Relaxed surfaces of CaAu (Cmcm)

Miller indices refer to the conventional cell with roughly a = 3.9 Å, b = 11.0 Å, c = 4.6 Å. A slab's termination, or an adsorbate's site, needn't be the most stable one. Unless it was free, the lattice is the bulk crystal's, which may come from another functional.

A (010) slab (6 Au and 6 Ca atoms), relaxed in r2SCAN:
12
Lattice="3.9897 0 0 0 4.5804 0 0 0 29.148" pbc="T T F"
Ca 0 1.145 7.566
Au 1.995 3.435 8.182
Au 1.995 1.145 9.933
Ca 0 3.435 10.606
Ca 1.995 1.145 13.029
Au 0 3.435 13.68
Au 0 1.145 15.468
Ca 1.995 3.435 16.119
Ca 0 1.145 18.542
Au 1.995 3.435 19.215
Au 1.995 1.145 20.966
Ca 0 3.435 21.582

A (111) slab (10 Au and 10 Ca atoms), relaxed in r2SCAN:
20
Lattice="5.868 0 0 -1.3563 5.921 0 0 0 27.6151" pbc="T T F"
Ca 1.46 2.947 7.726
Au 0.165 5.787 7.706
Ca 4.404 0.501 8.357
Au 4.338 3.624 8.492
Au 0.167 2.232 10.383
Ca 0.097 5.338 10.622
Ca 3.062 2.924 11.201
Au 4.363 0.104 11.391
Au 4.663 4.638 13.332
Ca 0.096 1.825 13.475
Ca 1.703 5.308 14.14
Au 3.004 2.495 14.283
Au 4.661 1.108 16.224
Ca 4.605 4.209 16.414
Ca 1.702 1.795 16.993
Au 1.633 4.901 17.232
Au 3.33 3.509 19.124
Ca 4.619 0.711 19.258
Au 1.634 1.346 19.909
Ca 0.339 4.186 19.889

A (101) slab (14 Au and 14 Ca atoms), relaxed in r2SCAN:
28
Lattice="6.0744 0 0 0 11.0371 0 0 0 24.0454" pbc="T T F"
Ca 3.464 1.542 7.577
Ca 0.427 3.977 7.577
Au 0.416 0.974 7.709
Au 3.453 4.545 7.709
Au 5.212 6.399 9.028
Ca 2.215 7.092 9.033
Ca 5.252 9.463 9.033
Au 2.175 10.157 9.028
Au 3.941 0.878 10.482
Au 0.904 4.64 10.482
Ca 0.888 1.544 10.559
Ca 3.925 3.975 10.559
Au 2.59 6.406 12.023
Ca 5.628 7.062 12.023
Ca 2.59 9.493 12.023
Au 5.628 10.149 12.023
Ca 4.293 1.544 13.486
Ca 1.256 3.975 13.486
Au 1.24 0.878 13.563
Au 4.277 4.64 13.563
Au 6.043 6.399 15.018
Ca 2.966 7.092 15.012
Ca 6.003 9.463 15.012
Au 3.006 10.157 15.018
Au 4.765 0.974 16.336
Au 1.728 4.545 16.336
Ca 1.717 1.542 16.468
Ca 4.754 3.977 16.468

A (150) slab (14 Au and 14 Ca atoms), relaxed in r2SCAN:
28
Lattice="4.5804 0 0 0 11.3991 0 0 0 28.1608" pbc="T T F"
Au 1.145 8.07 7.768
Ca 3.435 6.197 7.978
Ca 1.145 10.997 8.672
Au 3.435 9.108 9.132
Au 1.145 4.814 9.472
Ca 3.435 2.751 9.83
Ca 1.145 7.672 10.692
Au 3.435 5.624 11.043
Au 1.145 1.284 11.229
Ca 3.435 10.65 11.73
Ca 1.145 4.205 12.553
Au 3.435 2.168 12.88
Au 1.145 9.223 13.321
Ca 3.435 7.141 13.756
Ca 1.145 0.767 14.405
Au 3.435 10.084 14.84
Au 1.145 5.74 15.281
Ca 3.435 3.703 15.608
Ca 1.145 8.657 16.431
Au 3.435 6.624 16.932
Au 1.145 2.284 17.118
Ca 3.435 0.236 17.469
Ca 1.145 5.157 18.331
Au 3.435 3.094 18.688
Au 1.145 10.199 19.028
Ca 3.435 8.31 19.489
Ca 1.145 1.711 20.182
Au 3.435 11.238 20.393
